Relaxed structures from a DFT study of an interstitial N2 molecule in amorphous Ga-Zn oxide (Ga:Zn = 2:1)

They can include metastable forms and reference structures, such as a clean host or a free molecule. Learned potentials proposed many of the starting structures, and made any amorphous part.

A periodic cell (Ga48N2O96Zn24), relaxed in r2SCAN:
170
Lattice="12.6909 0 0 0 12.6909 0 0 0 12.6909" pbc="T T T"
Ga 10.463 1.965 0.044
Ga 10.436 11.526 0.12
O 11.624 0.429 0.2
O 3.928 2.355 0.174
O 3.312 6.173 0.273
O 5.411 9.265 0.327
O 8.299 9.885 0.288
Ga 7.709 0.645 0.515
Ga 5.587 3.036 0.474
O 7.326 7.411 0.491
Zn 1.014 10.407 0.541
Ga 7.473 5.599 0.564
Ga 8.998 8.212 0.645
O 1.219 4.223 0.82
Ga 2.296 2.729 0.871
O 2.629 9.148 0.992
O 3.63 12.006 0.95
O 8.944 1.854 1.075
Ga 4.136 10.266 1.16
O 12.37 8.936 1.289
O 11.383 2.723 1.495
O 11.576 5.824 1.516
Ga 12.371 4.183 1.834
Ga 0.244 7.226 1.825
O 10.125 10.833 1.812
O 7.12 12.154 1.812
O 1.571 1.352 1.888
Zn 5.938 8.129 1.922
Ga 3.261 5.706 2.025
Ga 8.197 10.629 2.108
O 0.606 11.505 2.222
O 6.119 3.159 2.29
O 7.956 5.606 2.335
O 9.703 8.142 2.325
Ga 2.889 0.145 2.447
Ga 12.582 0.537 2.426
O 3.322 3.902 2.471
O 1.835 6.727 2.642
Ga 11.164 9.252 2.661
Zn 9.87 2.134 2.759
O 4.623 6.874 2.764
Zn 2.997 8.39 2.938
O 7.141 9.281 2.911
O 10.793 0.483 3.046
O 4.382 1.101 2.969
O 4.369 9.855 2.959
Ga 7.328 4.176 3.244
Zn 5.929 12.666 3.252
Ga 4.571 2.892 3.37
O 12.676 4.16 3.604
Zn 9.054 6.758 3.563
O 12.078 7.638 3.62
O 8.77 3.22 3.8
Ga 0.955 10.834 4.011
O 8.661 10.996 4.008
O 2.548 11.92 3.993
O 11.623 10.372 4.123
Ga 10.337 11.756 4.12
O 0.38 1.016 4.238
O 1.681 9.133 4.186
N 7.614 0.883 4.341
Zn 11.896 5.78 4.444
Zn 5.212 6.228 4.461
O 10.079 5.546 4.644
Ga 7.757 9.48 4.644
Zn 4.042 10.824 4.648
Ga 12.653 2.71 4.69
O 6.646 4.949 4.754
O 5.169 2.837 5.07
O 8.492 7.879 5.088
Ga 0.602 7.952 5.059
O 5.492 12.203 5.125
N 8.258 1.171 5.175
Ga 9.551 3.965 5.298
O 10.938 2.703 5.478
O 3.597 5.384 5.474
O 0.724 6.194 5.59
Zn 1.635 0.368 5.651
O 1.196 3.182 5.927
O 0.849 11.214 5.901
O 10.445 12.291 5.922
Ga 1.933 4.882 5.968
Zn 4.809 1.262 6.08
O 5.415 7.221 6.129
O 6.68 9.85 6.122
Ga 6.494 3.734 6.232
O 3.708 9.8 6.235
Zn 11.773 10.368 6.361
Ga 10.899 1.25 6.615
O 3.14 0.738 6.689
O 8.424 4.08 6.724
O 0.017 8.655 6.684
Ga 5.187 8.901 6.734
O 9.786 9.736 6.707
Ga 6.319 11.595 6.691
Ga 9.222 7.991 6.772
Ga 4.398 5.967 7.042
O 6.493 2.045 7.111
O 12.664 1.135 7.213
O 10.551 6.794 7.249
Zn 2.008 10.186 7.154
O 7.935 12.301 7.165
Ga 9.52 11.375 7.515
O 5.609 4.696 7.585
Ga 0.952 2.883 7.841
O 2.066 4.498 7.798
Zn 9.075 5.447 7.906
Ga 7.882 1.334 8.042
O 9.748 1.468 8.046
Ga 11.987 7.668 8.091
O 5.177 11.701 8.084
O 8.123 7.255 8.154
O 11.487 11.29 8.162
O 3.362 6.81 8.279
Zn 3.153 0.49 8.572
O 12.021 3.458 8.566
O 5.358 8.691 8.598
Ga 0.098 12.559 8.562
O 1.991 9.167 8.785
O 1.699 11.742 8.824
Ga 2 5.834 9.04
O 1.933 1.943 9.054
O 0.285 6.463 9.058
Ga 6.678 7.568 9.267
Ga 3.609 8.479 9.343
O 9.127 11.034 9.327
Ga 5.957 4.361 9.385
Zn 10.987 2.108 9.475
O 7.606 3.614 9.635
Zn 11.733 5.04 9.558
O 11.134 8.451 9.591
O 7.346 0.787 9.711
O 9.776 5.489 9.754
Zn 10.9 10.396 9.81
Ga 5.04 11.372 9.856
O 12.061 0.596 10.099
O 5.904 6.088 10.056
Zn 9.454 7.556 10.093
O 4.759 3.257 10.201
O 4.243 0.332 10.331
Ga 1.913 10.487 10.253
Zn 2.813 2.965 10.401
O 3.777 10.188 10.418
Ga 8.08 11.976 10.432
Zn 5.782 1.636 10.484
O 2.138 4.84 10.612
O 7.66 8.378 10.596
Ga 8.94 4.097 10.729
O 3.472 7.469 10.853
O 6.538 11.04 10.923
O 10.075 2.662 11.098
O 11.942 4.906 11.528
O 1.186 9.246 11.46
Ga 0.398 0.571 11.604
Zn 4.645 5.999 11.584
Zn 12.04 8.576 11.701
O 11.294 10.45 11.672
O 1.533 11.815 11.733
O 1.656 1.902 11.879
Ga 6.841 9.443 11.885
Zn 3.248 0.399 12.018
Ga 1.033 5.265 11.983
O 10.249 7.529 12.11
O 8.922 12.42 12.06
O 6.478 1.648 12.348
Ga 2.414 7.911 12.277
O 9.02 4.944 12.412
Ga 10.708 5.78 12.546
O 5.995 4.752 12.616
O 0.759 6.984 12.591

A periodic cell (Ga48N2O96Zn24), relaxed in HSE06:
170
Lattice="12.6909 0 0 0 12.6909 0 0 0 12.6909" pbc="T T T"
Ga 10.461 1.969 0.03
Ga 10.43 11.538 0.106
O 11.603 0.434 0.16
O 3.926 2.369 0.182
O 3.312 6.172 0.275
O 5.42 9.278 0.329
O 8.294 9.88 0.294
Ga 7.705 0.641 0.507
Ga 5.584 3.04 0.483
O 7.331 7.403 0.511
Zn 1.03 10.407 0.542
Ga 7.481 5.595 0.575
Ga 8.992 8.213 0.652
O 1.216 4.203 0.81
Ga 2.289 2.713 0.862
O 2.635 9.149 0.988
O 3.622 12 0.954
O 8.95 1.833 1.062
Ga 4.137 10.264 1.16
O 12.374 8.94 1.287
O 11.36 2.748 1.468
O 11.593 5.823 1.512
Ga 12.374 4.177 1.826
Ga 0.249 7.23 1.822
O 10.125 10.842 1.796
O 7.129 12.16 1.814
O 1.572 1.346 1.899
Zn 5.94 8.142 1.927
Ga 3.267 5.712 2.025
Ga 8.204 10.635 2.104
O 0.62 11.5 2.24
O 6.115 3.162 2.296
O 7.967 5.589 2.34
O 9.707 8.153 2.326
Ga 2.896 0.143 2.451
Ga 12.614 0.521 2.48
O 3.329 3.916 2.48
O 1.836 6.729 2.631
Zn 9.877 2.134 2.736
Ga 11.166 9.261 2.651
O 4.623 6.876 2.772
Zn 2.998 8.389 2.94
O 7.147 9.295 2.911
O 4.382 1.106 2.967
O 4.37 9.856 2.953
O 10.822 0.489 3.056
Ga 7.332 4.168 3.249
Zn 5.929 12.676 3.245
Ga 4.568 2.896 3.371
O 12.666 4.138 3.594
Zn 9.063 6.758 3.567
O 12.084 7.641 3.609
O 8.773 3.208 3.798
Ga 0.971 10.82 4.02
O 8.68 10.991 4
O 2.556 11.916 3.994
O 11.63 10.373 4.111
Ga 10.349 11.755 4.117
O 1.683 9.121 4.197
N 7.628 0.88 4.348
O 0.403 1.028 4.26
Zn 11.903 5.775 4.412
Zn 5.195 6.218 4.475
O 10.089 5.532 4.633
Ga 7.769 9.482 4.636
Zn 4.056 10.823 4.646
Ga 12.652 2.714 4.708
O 6.632 4.935 4.747
O 5.157 2.839 5.071
Ga 0.59 7.948 5.057
O 8.492 7.883 5.088
O 5.505 12.203 5.121
N 8.281 1.166 5.166
Ga 9.551 3.96 5.292
O 10.938 2.699 5.482
O 3.589 5.384 5.499
O 0.723 6.191 5.571
Zn 1.648 0.356 5.664
O 1.186 3.194 5.941
O 0.857 11.202 5.902
O 10.452 12.288 5.918
Ga 1.924 4.889 5.979
Zn 4.813 1.26 6.079
O 5.398 7.218 6.138
O 6.679 9.846 6.105
Ga 6.488 3.735 6.232
O 3.726 9.798 6.231
Zn 11.775 10.364 6.363
Ga 10.898 1.245 6.614
O 3.15 0.735 6.702
O 8.42 4.093 6.708
O 12.689 8.643 6.678
Ga 5.198 8.898 6.738
O 9.777 9.735 6.708
Ga 6.328 11.586 6.681
Ga 9.206 7.996 6.774
O 6.505 2.046 7.098
Ga 4.394 5.966 7.059
O 12.656 1.134 7.222
O 10.529 6.798 7.246
Zn 2.032 10.183 7.151
O 7.94 12.297 7.154
Ga 9.52 11.373 7.508
O 5.605 4.691 7.589
Ga 0.937 2.893 7.849
O 2.045 4.508 7.803
Zn 9.063 5.455 7.905
Ga 7.879 1.321 8.032
O 9.742 1.464 8.035
Ga 11.963 7.663 8.083
O 5.205 11.68 8.079
O 8.109 7.263 8.152
O 11.478 11.289 8.157
O 3.361 6.8 8.302
Zn 3.127 0.502 8.585
O 12.012 3.458 8.573
O 5.355 8.678 8.597
Ga 0.087 12.551 8.558
O 2.007 9.171 8.783
O 1.686 11.742 8.835
Ga 1.981 5.84 9.039
O 0.27 6.466 9.042
O 1.933 1.968 9.055
Ga 6.676 7.569 9.275
O 9.12 11.048 9.316
Ga 5.958 4.364 9.387
Ga 3.614 8.476 9.352
Zn 10.978 2.1 9.47
O 7.604 3.633 9.649
Zn 11.729 5.041 9.566
O 11.117 8.447 9.579
O 7.342 0.791 9.702
O 9.771 5.493 9.754
Zn 10.877 10.383 9.801
Ga 5.04 11.372 9.846
O 12.072 0.603 10.088
O 5.902 6.089 10.053
Zn 9.451 7.548 10.106
O 4.763 3.259 10.196
O 4.244 0.326 10.328
Ga 1.917 10.479 10.251
Zn 2.817 2.987 10.395
O 3.778 10.194 10.409
Ga 8.07 11.98 10.42
Zn 5.779 1.635 10.495
O 2.122 4.854 10.612
O 7.65 8.37 10.61
Ga 8.941 4.108 10.731
O 3.494 7.489 10.872
O 6.538 11.036 10.908
O 10.075 2.676 11.091
O 11.943 4.922 11.534
O 1.189 9.239 11.455
Ga 0.391 0.56 11.599
Zn 4.656 6.01 11.595
Zn 12.035 8.596 11.72
O 11.278 10.455 11.662
O 1.521 11.804 11.732
O 1.665 1.873 11.884
Ga 6.843 9.456 11.885
Zn 3.238 0.386 12.013
Ga 1.031 5.269 11.993
O 10.246 7.529 12.125
O 8.902 12.408 12.051
Ga 2.414 7.91 12.28
O 6.471 1.649 12.36
O 9.024 4.954 12.411
O 6.005 4.751 12.63
Ga 10.71 5.784 12.555
O 0.767 6.985 12.597
